Relaxed structures: R-3m Bi2Se3(0001) on Fm-3m ThO2(111)

1 cell of Bi2Se3(0001) on 1 of ThO2(111), with [11-20] along [10-1]; the film is strained by −4.7% and −4.7% in the plane and +4.6% along its normal. The learned potential PET-MAD placed the film on the substrate, for up to three pairs of terminations. DFT then relaxed up to 6 Å on each side of the interface, with the rest of the substrate held and the rest of the film rigid, and the same atoms of each slab alone.

The interface (6 Bi, 12 O, 9 Se and 6 Th atoms), relaxed in r2SCAN+rVV10:
33
Lattice="3.9524 0 0 -1.9762 3.4229 0 0 0 61.44" pbc="T T F"
O 3.948 0.001 6.826
Th 1.973 1.14 7.562
O -0.001 2.284 8.403
O 1.976 1.141 9.913
Th -0.002 2.282 10.731
O 0 0 11.547
O 0 2.282 13.161
Th 0 0 13.968
O 1.976 1.141 14.775
O 0 0 16.388
Th 1.976 1.141 17.195
O 0 2.282 18.002
O 1.976 1.141 19.619
Th 0 2.282 20.424
O 1.976 3.422 21.247
O -0.001 2.281 22.799
Th -1.976 3.422 23.619
O 1.975 1.14 24.377
Se 1.97 3.407 27.037
Bi -0.008 2.266 28.669
Se 1.971 1.124 30.683
Bi 1.973 3.405 32.692
Se -0.004 2.264 34.347
Se 1.972 1.123 37.181
Bi 1.973 3.406 38.835
Se -0.004 2.264 40.856
Bi 1.973 1.123 42.875
Se 1.973 3.405 44.53
Se -0.004 2.264 47.363
Bi 1.973 1.124 49.017
Se 1.977 3.408 51.02
Bi 0.003 2.269 53.032
Se 1.979 1.129 54.673

The strained slab of R-3m Bi2Se3(0001) alone (6 Bi and 9 Se atoms), relaxed in r2SCAN+rVV10:
15
Lattice="3.9524 0 0 -1.9762 3.4229 0 0 0 40.96" pbc="T T F"
Se 1.968 3.403 6.66
Bi -0.008 2.263 8.301
Se 1.971 1.119 10.319
Bi 1.969 3.402 12.319
Se -0.008 2.261 13.973
Se 1.968 1.121 16.807
Bi 1.969 3.403 18.461
Se -0.008 2.261 20.482
Bi 1.97 1.12 22.501
Se 1.969 3.402 24.156
Se -0.008 2.262 26.99
Bi 1.969 1.121 28.644
Se 1.973 3.405 30.646
Bi -0.001 2.267 32.659
Se 1.976 1.126 34.3
